Relaxed point defects in Mg2Ge3O8 (P4332)

Each is one defect in a periodic cell, named by the atoms that it adds and removes. Nearby atoms may have rearranged, and its site needn't be the most stable one. Unless it was free, the lattice is the bulk crystal's, which may come from another functional.

O in place of one Mg atom (Ge24Mg15O65, charge +2, atomic moments summing to 1.7 μB), loosely relaxed in r2SCAN:
104
Lattice="8.2496 8.2496 0 8.2496 0 -8.2496 0 8.2496 -8.2496" pbc="T T T"
Mg 10.29 10.28 -14.43
Mg 14.459 14.427 -14.431
O 13.251 13.183 -13.533
Ge 13.441 11.366 -13.395
Ge 11.358 13.412 -13.376
Ge 7.177 9.311 -13.34
O 11.456 11.435 -13.311
O 7.05 7.434 -13.205
O 9.002 9.447 -13.233
Mg 12.348 8.237 -12.382
Mg 12.394 16.434 -12.372
Mg 16.48 12.324 -12.311
O 11.218 13.221 -11.558
O 11.106 9.446 -11.512
O 13.196 11.183 -11.509
Ge 7.22 7.177 -11.371
O 7.274 9.2 -11.431
Ge 9.294 9.25 -11.37
O 9.369 11.243 -11.27
Ge 11.376 11.331 -11.333
O 7.359 5.355 -11.156
O 9.093 7.43 -11.242
O 5.344 7.324 -11.12
Mg 10.323 6.235 -10.302
Mg 14.438 10.29 -10.286
Mg 6.155 10.355 -10.283
Mg 10.33 14.422 -10.305
O 9.132 9.474 -9.497
O 11.146 11.472 -9.513
O 7.441 3.263 -9.391
O 7.134 7.1 -9.377
O 7.395 11.585 -9.425
Ge 7.202 5.116 -9.263
Ge 5.176 7.209 -9.304
Ge 13.423 7.224 -9.3
Ge 9.261 11.286 -9.339
Ge 7.196 13.421 -9.303
Ge 9.31 3.138 -9.213
O 9.193 5.05 -9.188
O 5.386 5.31 -9.126
O 3.341 7.078 -9.103
O 11.597 7.058 -9.092
O 5.303 9.097 -9.061
O 13.502 9.124 -9.064
O 9.183 13.31 -9.13
O 0.574 8.57 -8.258
Mg 12.319 12.414 -8.281
Mg 8.276 8.255 -8.245
Mg 4.151 12.358 -8.249
O 1.181 7.595 -7.528
O 9.396 11.364 -7.484
O 9.44 3.276 -7.415
O 7.446 5.272 -7.381
O 9.51 7.028 -7.369
O 7.456 13.548 -7.378
O 5.076 7.293 -7.303
O 13.36 7.371 -7.298
Ge 13.287 9.314 -7.273
Ge 9.265 5.169 -7.168
O 2.789 5.361 -7.179
Ge 11.333 7.19 -7.226
Ge 3.172 7.296 -7.246
Ge 5.199 9.336 -7.248
Ge 9.177 13.13 -7.194
O 4.908 2.884 -7.059
O 11.256 5.239 -7.115
O 11.465 9.018 -7.115
O 3.332 9.094 -7.054
O 6.992 1.243 -6.983
O 7.053 9.126 -7.008
O 5.065 11.14 -7.041
Mg 6.214 6.157 -6.151
Mg 10.318 10.245 -6.226
O 1.127 4.973 -5.387
O 4.869 4.952 -5.36
O 9.463 5.018 -5.365
O 3.118 7.017 -5.368
O 5.199 1.154 -5.258
O 11.486 6.983 -5.338
O 5.266 9.371 -5.252
Ge 5.097 3.127 -5.172
Ge 7.201 9.258 -5.191
O 6.928 2.955 -5.053
O 3.115 3.186 -5.059
Ge 3.002 5.192 -5.128
O 9.044 9.378 -5.086
O 7.016 11.141 -5.002
O 7.084 7.392 -4.911
Mg 8.235 4.13 -4.159
O 2.883 1.168 -3.267
O 4.908 2.98 -3.279
O 2.835 4.954 -3.32
Ge 9.335 9.17 -3.305
Ge 3.102 3.069 -3.078
Ge 7.207 7.194 -3.078
O 7.403 9.173 -3.148
O 9.147 7.425 -2.954
O 1.096 2.824 -2.897
O 7.376 5.37 -2.949
O 5.307 7.376 -2.885
O 2.924 3.202 -1.255
O 7.095 7.091 -1.167
O 5.378 5.315 -0.873
O 1.383 1.051 -0.847

O in place of one Mg atom (Ge24Mg15O65, charge -2), loosely relaxed in r2SCAN:
104
Lattice="8.2496 8.2496 0 8.2496 0 -8.2496 0 8.2496 -8.2496" pbc="T T T"
Mg 9.435 9.474 -15.152
Mg 14.5 14.449 -14.429
O 13.269 13.219 -13.519
Ge 13.384 11.389 -13.378
Ge 7.19 9.298 -13.335
Ge 11.35 13.431 -13.337
O 9.015 9.41 -13.195
O 11.469 11.507 -13.231
O 7.035 7.397 -13.114
Mg 12.317 8.283 -12.361
Mg 12.434 16.419 -12.368
Mg 8.242 4.089 -12.332
O 13.211 11.207 -11.454
O 11.192 13.304 -11.501
O 7.293 9.192 -11.369
O 11.121 9.477 -11.42
Ge 7.235 7.211 -11.312
Ge 9.31 9.303 -11.329
Ge 11.377 11.382 -11.308
O 9.119 7.474 -11.168
O 9.374 11.268 -11.222
O 7.399 5.393 -11.133
O 5.342 7.332 -11.064
Mg 10.356 6.238 -10.307
Mg 14.498 10.285 -10.277
Mg 10.215 14.606 -10.284
Mg 6.156 10.353 -10.247
O 11.168 11.496 -9.484
O 7.397 3.357 -9.418
O 9.132 9.537 -9.423
O 7.386 11.59 -9.402
O 7.138 7.144 -9.335
Ge 13.446 7.235 -9.299
Ge 9.277 11.368 -9.253
Ge 7.186 13.42 -9.286
Ge 9.281 3.126 -9.213
O 9.219 5.081 -9.179
Ge 7.228 5.164 -9.244
Ge 5.139 7.212 -9.25
O 9.173 13.346 -9.18
O 5.42 5.329 -9.08
O 3.349 6.975 -9.066
O 11.611 7.1 -9.103
O 5.235 9.112 -9.042
O 13.571 9.127 -9.042
O 8.948 1.345 -8.843
Mg 12.387 12.365 -8.26
Mg 8.27 8.295 -8.19
Mg 4.101 12.341 -8.24
O 9.412 3.304 -7.393
O 7.479 5.325 -7.365
O 9.543 7.069 -7.366
O 9.424 11.551 -7.437
O 7.43 13.522 -7.384
O 5.058 7.318 -7.279
O 13.362 7.331 -7.305
Ge 9.306 5.164 -7.156
O 1.278 7.067 -7.239
Ge 3.081 7.193 -7.187
Ge 11.375 7.247 -7.219
Ge 5.062 9.318 -7.214
Ge 13.503 9.309 -7.227
Ge 9.238 13.467 -7.179
O 3.01 5.221 -7.072
O 11.266 5.272 -7.115
O 3.197 9.019 -7.071
O 11.574 9.064 -7.075
O 5.025 2.886 -7.016
O 6.982 9.168 -7.014
O 5.004 11.133 -7.033
O 7.097 0.969 -6.888
Mg 10.34 10.313 -6.252
Mg 6.172 6.139 -6.167
O 1.174 4.995 -5.347
O 9.468 5.088 -5.349
O 3.244 6.965 -5.269
O 11.515 6.997 -5.334
O 5.238 1.148 -5.201
O 4.967 4.926 -5.24
Ge 7.169 9.289 -5.199
O 5.207 9.404 -5.242
Ge 5.161 3.112 -5.118
O 3.17 3.194 -5.051
Ge 3.065 5.155 -5.106
O 9.01 9.448 -5.118
O 6.974 7.412 -4.969
O 6.965 11.171 -4.985
O 6.969 2.949 -4.929
Mg 8.286 4.139 -4.153
O 2.888 1.166 -3.432
O 9.101 7.266 -3.374
O 2.871 4.924 -3.283
Ge 9.328 9.1 -3.307
O 4.893 2.945 -3.224
Ge 7.194 7.15 -3.151
O 7.364 9.148 -3.21
Ge 3.075 3.026 -3.073
O 7.297 5.323 -2.968
O 1.095 2.848 -2.921
O 5.289 7.384 -2.884
O 1.286 0.411 -1.516
O 2.912 3.147 -1.245
O 7.117 7.078 -1.214
O 5.354 5.312 -0.873

O in place of one Mg atom (Ge24Mg15O65, charge +1, atomic moments summing to 0.9 μB), loosely relaxed in r2SCAN:
104
Lattice="8.2496 8.2496 0 8.2496 0 -8.2496 0 8.2496 -8.2496" pbc="T T T"
Mg 10.279 10.281 -14.439
Mg 14.475 14.459 -14.444
O 13.263 13.19 -13.537
Ge 7.178 9.309 -13.436
Ge 13.44 11.375 -13.391
Ge 11.367 13.42 -13.38
O 11.456 11.436 -13.318
O 7.049 7.403 -13.173
O 9.008 9.448 -13.24
Mg 12.339 8.247 -12.379
Mg 12.391 16.437 -12.362
Mg 8.222 4.094 -12.312
O 11.222 13.224 -11.56
O 11.094 9.452 -11.514
O 13.197 11.18 -11.505
Ge 7.214 7.191 -11.37
O 7.29 9.188 -11.44
Ge 9.271 9.251 -11.382
O 9.374 11.252 -11.269
Ge 11.373 11.331 -11.337
O 9.095 7.429 -11.233
O 7.357 5.358 -11.136
O 5.331 7.326 -11.102
Mg 10.309 6.232 -10.306
Mg 14.435 10.282 -10.269
Mg 6.164 10.352 -10.321
Mg 10.331 14.427 -10.311
O 9.134 9.476 -9.496
O 11.151 11.478 -9.516
O 7.431 3.265 -9.379
O 7.131 7.106 -9.362
O 7.401 11.581 -9.431
Ge 7.201 5.12 -9.252
Ge 5.175 7.215 -9.293
Ge 13.409 7.218 -9.308
Ge 9.269 11.284 -9.34
Ge 7.186 13.417 -9.316
Ge 9.3 3.135 -9.204
O 9.187 5.054 -9.18
O 5.382 5.313 -9.108
O 3.336 7.093 -9.1
O 11.581 7.052 -9.123
O 5.312 9.109 -9.06
O 13.499 9.106 -9.072
O 9.187 13.311 -9.133
O 0.55 8.526 -8.337
Mg 12.327 12.394 -8.265
Mg 8.285 8.257 -8.246
Mg 4.152 12.361 -8.249
O 1.188 7.627 -7.529
O 9.411 11.361 -7.481
O 9.435 3.284 -7.409
O 7.452 5.29 -7.37
O 9.527 7.043 -7.366
O 7.456 13.54 -7.389
O 5.073 7.302 -7.297
O 13.31 7.288 -7.332
Ge 13.406 9.312 -7.256
Ge 9.274 5.182 -7.165
O 2.786 5.364 -7.19
Ge 11.365 7.207 -7.236
Ge 3.163 7.309 -7.247
Ge 5.206 9.343 -7.248
Ge 9.179 13.126 -7.201
O 11.253 5.237 -7.115
O 11.53 9.021 -7.106
O 3.34 9.105 -7.051
O 6.945 0.982 -6.952
O 4.896 2.89 -7.039
O 7.062 9.134 -7.007
O 5.071 11.147 -7.038
Mg 10.364 10.231 -6.233
Mg 6.204 6.15 -6.142
O 1.118 4.984 -5.395
O 9.47 5.028 -5.361
O 3.119 7.024 -5.373
O 4.861 4.951 -5.344
O 11.489 6.984 -5.33
O 5.271 9.375 -5.25
O 5.176 1.17 -5.195
Ge 5.123 3.114 -5.165
Ge 7.209 9.265 -5.189
Ge 3 5.194 -5.134
O 9.052 9.395 -5.084
O 6.936 2.973 -4.992
O 3.1 3.201 -5.044
O 7.015 11.148 -4.999
O 7.087 7.396 -4.914
Mg 8.24 4.127 -4.164
O 2.875 1.173 -3.256
O 4.888 3.007 -3.258
O 2.819 4.966 -3.326
Ge 9.33 9.181 -3.298
Ge 3.092 3.08 -3.07
Ge 7.201 7.19 -3.079
O 7.398 9.176 -3.148
O 7.386 5.368 -2.961
O 9.144 7.433 -2.954
O 1.08 2.836 -2.896
O 5.3 7.369 -2.902
O 2.91 3.22 -1.247
O 7.079 7.073 -1.182
O 1.369 1.085 -0.872
O 5.371 5.29 -0.907

O in place of one Mg atom (Ge24Mg15O65, charge -1, atomic moments summing to 0.9 μB), loosely relaxed in r2SCAN:
104
Lattice="8.2496 8.2496 0 8.2496 0 -8.2496 0 8.2496 -8.2496" pbc="T T T"
Mg 9.484 9.491 -15.052
Mg 14.5 14.453 -14.436
O 13.271 13.211 -13.547
Ge 13.375 11.383 -13.39
Ge 11.359 13.407 -13.358
Ge 7.181 9.289 -13.332
O 11.464 11.486 -13.255
O 9.004 9.402 -13.171
O 7.036 7.39 -13.118
Mg 12.309 8.285 -12.363
Mg 16.473 12.353 -12.35
Mg 12.423 16.411 -12.372
O 13.206 11.196 -11.473
O 11.209 13.28 -11.528
O 7.281 9.186 -11.366
O 11.111 9.469 -11.423
Ge 7.223 7.207 -11.314
Ge 9.299 9.294 -11.314
Ge 11.373 11.366 -11.329
O 9.107 7.467 -11.158
O 9.374 11.264 -11.226
O 7.383 5.383 -11.13
O 5.331 7.323 -11.073
Mg 10.363 6.255 -10.313
Mg 14.466 10.293 -10.294
Mg 10.277 14.502 -10.309
Mg 6.164 10.351 -10.242
O 11.164 11.502 -9.502
O 7.405 3.338 -9.418
O 9.129 9.54 -9.419
O 7.386 11.602 -9.411
O 7.121 7.135 -9.335
Ge 5.128 7.21 -9.262
Ge 13.451 7.241 -9.295
Ge 9.273 11.372 -9.258
Ge 7.194 13.432 -9.287
Ge 9.275 3.207 -9.237
O 9.211 5.103 -9.189
Ge 7.201 5.164 -9.246
O 9.174 13.351 -9.183
O 5.396 5.318 -9.091
O 3.329 7.01 -9.082
O 11.615 7.102 -9.1
O 5.228 9.108 -9.049
O 13.58 9.131 -9.038
Mg 12.38 12.347 -8.258
Mg 8.268 8.288 -8.204
Mg 4.116 12.349 -8.24
O 9.396 3.293 -7.421
O 7.467 5.318 -7.367
O 9.534 7.067 -7.363
O 9.421 11.563 -7.444
O 7.433 13.533 -7.389
O 5.048 7.306 -7.286
O 13.359 7.334 -7.307
O 1.278 7.075 -7.23
Ge 3.08 7.182 -7.183
Ge 11.368 7.248 -7.22
Ge 5.062 9.314 -7.227
Ge 13.507 9.308 -7.223
Ge 9.239 13.475 -7.182
O 3.014 5.22 -7.077
Ge 9.292 5.173 -7.149
O 11.25 5.259 -7.122
O 3.2 9.011 -7.073
O 11.574 9.062 -7.077
O 5.015 2.88 -7.009
O 6.979 9.155 -7.027
O 5.004 11.124 -7.041
O 7.104 0.977 -6.89
Mg 10.35 10.328 -6.288
Mg 6.173 6.148 -6.151
O 1.178 4.989 -5.352
O 9.463 5.075 -5.349
O 3.245 6.965 -5.266
O 11.504 6.983 -5.337
O 5.231 1.142 -5.198
O 4.961 4.921 -5.235
Ge 7.161 9.292 -5.224
O 5.212 9.391 -5.25
O 9.019 9.441 -5.155
Ge 5.163 3.108 -5.118
Ge 3.064 5.156 -5.107
O 3.163 3.176 -5.036
O 6.963 11.161 -4.995
O 6.966 2.941 -4.926
O 7.016 7.418 -4.949
Mg 8.276 4.127 -4.152
O 2.879 1.148 -3.356
Ge 9.325 9.144 -3.374
O 2.869 4.924 -3.281
O 4.895 2.94 -3.217
O 9.117 7.334 -3.233
O 7.4 9.167 -3.19
Ge 3.09 3.042 -3.07
Ge 7.182 7.161 -3.124
O 7.322 5.343 -2.973
O 1.084 2.834 -2.923
O 5.297 7.41 -2.885
O 1.323 0.463 -1.424
O 2.894 3.155 -1.242
O 7.124 7.096 -1.205
O 5.361 5.321 -0.882
O 0.801 1.326 -0.559

O in place of one Ge atom (Ge23Mg16O65, charge -2), loosely relaxed in r2SCAN:
104
Lattice="8.2496 8.2496 0 8.2496 0 -8.2496 0 8.2496 -8.2496" pbc="T T T"
Mg 14.418 14.388 -14.455
Mg 10.271 10.299 -14.442
O 13.213 13.185 -13.523
Ge 7.235 9.267 -13.434
Ge 13.379 11.363 -13.377
Ge 11.32 13.4 -13.38
O 9.038 9.358 -13.294
O 11.426 11.441 -13.338
O 6.984 7.376 -13.228
Mg 16.484 12.423 -12.433
Mg 8.261 12.35 -12.319
O 11.155 13.216 -11.561
O 9.074 7.354 -11.454
O 7.27 9.154 -11.49
O 11.143 9.408 -11.514
O 13.107 11.214 -11.502
Ge 7.212 7.195 -11.415
O 9.414 11.146 -11.389
Ge 9.297 9.251 -11.323
Ge 11.242 11.301 -11.312
O 7.308 5.362 -11.199
O 5.302 7.349 -11.125
Mg 10.28 6.318 -10.342
Mg 6.168 10.296 -10.334
Mg 14.37 10.353 -10.294
Mg 10.297 14.441 -10.321
O 9.207 9.08 -9.564
O 7.38 3.332 -9.428
O 7.116 7.108 -9.402
O 11.371 11.504 -9.446
Ge 9.278 3.106 -9.281
Ge 7.2 5.159 -9.306
Ge 5.133 7.226 -9.308
Ge 13.415 7.23 -9.293
O 7.061 11.525 -9.311
Ge 7.234 13.24 -9.272
O 9.178 5.085 -9.208
O 5.379 5.34 -9.147
O 3.31 7.107 -9.115
O 11.58 7.068 -9.101
O 5.286 9.097 -9.06
O 9.103 13.524 -9.148
O 13.501 9.134 -9.049
O 10.02 10.946 -8.744
Mg 4.21 12.36 -8.307
Mg 8.261 0.033 -8.243
Mg 4.207 4.185 -8.164
Mg 8.239 8.265 -8.23
O 9.406 3.273 -7.462
O 9.737 11.585 -7.464
O 7.434 5.305 -7.401
O 9.498 7.034 -7.328
O 1.263 7.148 -7.285
O 5.072 7.326 -7.308
O 13.305 7.33 -7.295
O 7.442 13.521 -7.342
Ge 9.262 13.502 -7.314
Ge 9.258 5.157 -7.201
Ge 11.325 7.217 -7.23
Ge 3.085 7.28 -7.211
Ge 5.173 9.326 -7.243
Ge 13.392 9.294 -7.229
O 11.25 5.232 -7.134
O 3.024 5.339 -7.143
O 3.283 9.092 -7.082
O 7.027 0.917 -7.01
O 5.017 2.868 -7.025
O 11.516 9.032 -7.039
O 7.045 9.142 -6.967
O 5.008 11.13 -7.02
Mg 10.338 10.263 -6.163
Mg 6.22 6.192 -6.15
O 1.213 4.959 -5.48
O 9.429 5.002 -5.385
O 4.976 4.939 -5.32
O 3.245 7.009 -5.323
O 11.46 6.972 -5.325
O 5.237 1.14 -5.248
Ge 3.073 5.193 -5.163
O 5.247 9.377 -5.241
Ge 5.183 3.116 -5.144
O 3.189 3.211 -5.061
Ge 7.207 9.291 -5.143
O 6.996 2.929 -5.013
O 9.032 9.453 -4.987
O 6.96 11.182 -4.984
O 7.079 7.405 -4.898
Mg 4.124 8.228 -4.11
Mg 12.352 8.225 -4.128
O 2.855 1.225 -3.266
O 4.91 2.97 -3.276
O 2.909 5.019 -3.336
O 7.305 9.218 -3.173
Ge 3.098 3.128 -3.091
Ge 7.219 7.194 -3.062
Ge 9.283 9.285 -3.095
O 1.113 3.026 -3.012
O 9.117 7.471 -2.971
O 7.359 5.382 -2.924
O 5.322 7.366 -2.871
O 2.922 3.253 -1.269
O 0.906 1.284 -1.208
O 7.105 7.214 -1.139
O 5.406 5.399 -0.86

O in place of one Ge atom (Ge23Mg16O65, charge -4), relaxed in r2SCAN:
104
Lattice="8.2496 8.2496 0 8.2496 0 -8.2496 0 8.2496 -8.2496" pbc="T T T"
Mg 10.301 10.314 -14.494
Mg 14.438 14.414 -14.426
O 13.221 13.195 -13.593
Ge 13.397 11.37 -13.502
Ge 7.226 9.32 -13.4
O 11.427 11.473 -13.425
Ge 11.321 13.369 -13.361
O 9.032 9.446 -13.332
O 6.928 7.448 -13.231
Mg 16.456 12.43 -12.46
Mg 8.36 12.284 -12.255
O 9.057 7.302 -11.715
O 11.235 9.378 -11.723
O 13.202 11.219 -11.716
O 7.334 9.181 -11.451
O 11.159 13.176 -11.539
Ge 7.228 7.216 -11.432
Ge 9.42 9.182 -11.419
O 9.522 11.07 -11.274
O 7.272 5.378 -11.214
Ge 11.384 11.238 -11.234
O 5.296 7.387 -11.147
Mg 6.104 10.291 -10.385
Mg 10.252 14.388 -10.301
Mg 10.156 6.628 -10.233
Mg 14.135 10.486 -10.21
O 9.586 8.614 -9.746
O 11.983 11.194 -9.583
O 7.347 3.376 -9.429
O 7.148 7.171 -9.435
O 7.051 11.479 -9.367
Ge 9.236 3.151 -9.283
Ge 7.212 5.217 -9.306
Ge 5.148 7.232 -9.333
Ge 13.465 7.19 -9.264
Ge 7.265 13.193 -9.273
O 9.168 5.142 -9.217
O 3.31 7.06 -9.15
O 5.396 5.379 -9.123
O 5.25 9.098 -9.097
O 9.155 13.346 -9.111
O 11.656 7.006 -9.045
O 13.605 9.059 -9.006
Mg 8.234 0.053 -8.239
Mg 4.159 4.137 -8.245
Mg 8.493 8.738 -8.24
O 9.467 10.504 -7.955
O 9.389 3.317 -7.467
O 7.44 5.329 -7.397
O 1.253 7.111 -7.369
O 7.401 13.61 -7.386
O 9.521 7.099 -7.328
Ge 3.06 7.248 -7.267
O 5.045 7.311 -7.341
O 13.341 7.312 -7.263
Ge 5.168 9.294 -7.278
Ge 9.214 13.411 -7.261
Ge 9.255 5.22 -7.191
Ge 11.356 7.21 -7.196
Ge 13.414 9.304 -7.207
O 2.957 5.235 -7.147
O 11.233 5.242 -7.125
O 3.263 9.072 -7.146
O 4.999 11.116 -7.116
O 7.039 0.965 -6.979
O 5.024 2.889 -7.005
O 7.024 9.077 -6.995
O 9.069 11.558 -6.954
O 11.59 9.009 -6.947
Mg 6.222 6.215 -6.179
Mg 10.309 10.262 -6.209
O 9.418 5.02 -5.368
O 1.153 5.164 -5.395
O 3.256 7.017 -5.391
O 4.954 4.981 -5.314
O 11.463 6.948 -5.288
O 5.251 9.36 -5.325
O 5.247 1.193 -5.196
Ge 7.214 9.303 -5.17
Ge 5.167 3.169 -5.14
O 3.136 3.254 -5.068
Ge 3.013 5.225 -5.142
O 6.984 11.183 -5.097
O 6.989 2.975 -4.956
O 9.038 9.4 -4.964
O 7.058 7.405 -4.884
Mg 4.229 8.159 -4.178
Mg 12.315 8.259 -4.132
O 2.83 1.268 -3.254
O 4.867 3.025 -3.278
O 2.881 5.082 -3.309
O 7.267 9.246 -3.165
Ge 3.05 3.191 -3.096
Ge 7.233 7.196 -3.054
Ge 9.248 9.31 -3.084
O 1.077 3.056 -3.017
O 7.443 5.371 -2.914
O 5.345 7.324 -2.852
O 9.122 7.486 -2.934
O 2.884 3.273 -1.272
O 0.879 1.321 -1.195
O 7.154 7.168 -1.139
O 5.437 5.358 -0.896
Mg 4.168 4.156 -0.086

O in place of one Ge atom (Ge23Mg16O65, charge -1, atomic moments summing to 0.9 μB), loosely relaxed in r2SCAN:
104
Lattice="8.2496 8.2496 0 8.2496 0 -8.2496 0 8.2496 -8.2496" pbc="T T T"
Mg 10.273 10.299 -14.454
Mg 14.423 14.395 -14.432
O 13.209 13.191 -13.502
Ge 7.23 9.264 -13.441
Ge 13.384 11.369 -13.372
Ge 11.319 13.411 -13.373
O 9.041 9.342 -13.304
O 11.426 11.437 -13.331
O 7.026 7.375 -13.198
Mg 16.482 12.417 -12.424
Mg 12.351 16.479 -12.367
Mg 8.25 12.358 -12.33
O 7.298 9.168 -11.464
O 11.14 9.406 -11.524
O 13.098 11.216 -11.472
O 11.148 13.206 -11.546
Ge 7.2 7.206 -11.381
Ge 9.302 9.277 -11.389
O 9.41 11.146 -11.392
Ge 11.248 11.299 -11.353
O 9.089 7.411 -11.297
O 7.336 5.381 -11.186
O 5.306 7.36 -11.113
Mg 10.323 6.246 -10.333
Mg 6.159 10.321 -10.328
Mg 14.386 10.341 -10.294
Mg 10.296 14.462 -10.325
O 9.273 9.125 -9.545
O 7.382 3.331 -9.43
O 7.116 7.124 -9.385
O 11.256 11.407 -9.414
Ge 9.281 3.1 -9.28
Ge 7.2 5.153 -9.294
Ge 5.128 7.233 -9.292
Ge 13.419 7.216 -9.294
O 7.137 11.52 -9.329
Ge 7.241 13.249 -9.271
O 9.181 5.078 -9.199
O 5.376 5.34 -9.146
O 3.306 7.115 -9.109
O 11.584 7.059 -9.102
O 5.292 9.108 -9.055
O 13.507 9.123 -9.055
O 9.111 13.567 -9.124
O 9.833 11.161 -8.925
Mg 8.261 0.032 -8.253
Mg 4.199 12.361 -8.296
Mg 4.187 4.168 -8.183
Mg 8.23 8.259 -8.199
O 9.745 11.514 -7.572
O 9.409 3.272 -7.46
O 7.438 5.307 -7.399
O 9.504 7.036 -7.342
O 1.262 7.17 -7.255
O 5.071 7.329 -7.304
O 13.307 7.324 -7.292
O 7.441 13.517 -7.33
Ge 9.256 13.546 -7.297
Ge 9.261 5.154 -7.199
O 3.008 5.33 -7.158
Ge 11.332 7.213 -7.228
Ge 3.089 7.286 -7.208
Ge 5.172 9.336 -7.24
Ge 13.396 9.287 -7.238
O 11.252 5.235 -7.123
O 11.509 9.034 -7.073
O 3.288 9.095 -7.076
O 7.03 0.901 -7.011
O 5.019 2.86 -7.042
O 7.043 9.158 -6.962
O 5.013 11.14 -7.013
Mg 6.22 6.189 -6.153
Mg 10.338 10.245 -6.159
O 1.217 4.915 -5.497
O 9.433 5.005 -5.381
O 5.239 1.127 -5.252
O 4.978 4.927 -5.338
O 3.238 6.993 -5.323
O 11.46 6.982 -5.319
Ge 5.183 3.106 -5.158
Ge 3.086 5.172 -5.181
O 5.245 9.384 -5.233
O 3.194 3.196 -5.082
Ge 7.203 9.29 -5.135
O 6.998 2.916 -5.018
O 9.026 9.458 -4.989
O 6.953 11.184 -4.964
O 7.073 7.405 -4.902
Mg 4.13 8.213 -4.114
O 2.913 5.001 -3.359
O 2.852 1.224 -3.269
O 4.911 2.966 -3.289
O 7.303 9.208 -3.172
Ge 3.099 3.115 -3.096
Ge 7.219 7.19 -3.067
Ge 9.281 9.285 -3.097
O 1.115 3.022 -3.012
O 9.113 7.472 -2.979
O 7.369 5.379 -2.918
O 5.323 7.35 -2.871
O 2.925 3.259 -1.274
O 0.907 1.28 -1.21
O 7.106 7.192 -1.134
O 5.411 5.379 -0.86

O in place of one Ge atom (Ge23Mg16O65, charge -3, atomic moments summing to 0.9 μB), loosely relaxed in r2SCAN:
104
Lattice="8.2496 8.2496 0 8.2496 0 -8.2496 0 8.2496 -8.2496" pbc="T T T"
Mg 10.301 10.312 -14.47
Mg 14.414 14.419 -14.432
O 13.226 13.199 -13.569
Ge 13.403 11.377 -13.478
Ge 7.224 9.312 -13.41
O 11.443 11.47 -13.418
Ge 11.323 13.37 -13.36
O 9.027 9.432 -13.327
O 6.935 7.435 -13.239
Mg 16.453 12.44 -12.441
Mg 8.34 12.286 -12.259
O 9.058 7.31 -11.68
O 11.221 9.369 -11.685
O 13.19 11.198 -11.681
O 7.308 9.17 -11.46
O 11.167 13.183 -11.542
Ge 7.224 7.213 -11.438
Ge 9.398 9.192 -11.397
O 9.505 11.079 -11.294
O 7.274 5.379 -11.207
Ge 11.36 11.243 -11.219
O 5.302 7.373 -11.14
Mg 6.128 10.309 -10.373
Mg 10.186 6.571 -10.269
Mg 10.275 14.398 -10.31
Mg 14.195 10.45 -10.234
O 9.518 8.691 -9.698
O 11.852 11.235 -9.539
O 7.355 3.366 -9.428
O 7.149 7.154 -9.418
O 7.092 11.494 -9.361
Ge 9.249 3.147 -9.288
Ge 7.211 5.201 -9.304
Ge 5.15 7.231 -9.327
Ge 13.453 7.199 -9.275
Ge 7.266 13.214 -9.269
O 9.17 5.129 -9.217
O 5.398 5.378 -9.12
O 11.639 7.017 -9.062
O 3.316 7.083 -9.135
O 5.279 9.099 -9.092
O 9.151 13.418 -9.092
O 13.578 9.072 -9.022
Mg 8.362 8.397 -8.281
Mg 8.224 0.085 -8.247
Mg 4.169 4.158 -8.242
O 9.45 10.666 -8.082
O 9.396 3.297 -7.469
O 7.443 5.321 -7.394
O 7.408 13.581 -7.351
O 9.514 7.059 -7.311
O 1.26 7.186 -7.332
Ge 3.086 7.282 -7.253
O 5.069 7.324 -7.334
O 13.321 7.326 -7.27
Ge 5.191 9.315 -7.277
Ge 9.22 13.563 -7.261
Ge 9.26 5.183 -7.182
O 2.947 5.268 -7.154
Ge 11.348 7.199 -7.207
Ge 13.395 9.311 -7.221
O 11.24 5.235 -7.128
O 3.289 9.094 -7.131
O 5.03 11.129 -7.103
O 9.232 11.561 -7.06
O 7.021 0.963 -6.987
O 5.006 2.89 -7.01
O 11.543 9.019 -7.016
O 7.068 9.108 -7.003
Mg 6.221 6.192 -6.167
Mg 10.318 10.204 -6.147
O 9.421 5.003 -5.364
O 1.161 5.122 -5.423
O 3.261 7.017 -5.383
O 4.947 4.967 -5.318
O 11.465 6.956 -5.3
O 5.271 9.36 -5.324
O 5.222 1.179 -5.217
Ge 7.214 9.294 -5.164
O 3.128 3.244 -5.074
Ge 5.161 3.151 -5.143
Ge 3.029 5.218 -5.143
O 7 11.185 -5.096
O 6.978 2.964 -4.963
O 9.034 9.393 -4.97
O 7.062 7.399 -4.892
Mg 4.221 8.179 -4.169
Mg 12.326 8.243 -4.12
O 2.828 1.259 -3.267
O 4.868 3.012 -3.28
O 2.881 5.078 -3.316
O 7.274 9.244 -3.17
Ge 3.054 3.181 -3.1
Ge 7.237 7.196 -3.058
Ge 9.25 9.303 -3.082
O 1.084 3.051 -3.025
O 7.436 5.374 -2.905
O 5.348 7.323 -2.86
O 9.123 7.481 -2.939
O 2.893 3.273 -1.278
O 0.889 1.32 -1.202
O 7.145 7.175 -1.132
O 5.44 5.364 -0.875
Mg 4.173 4.145 -0.078
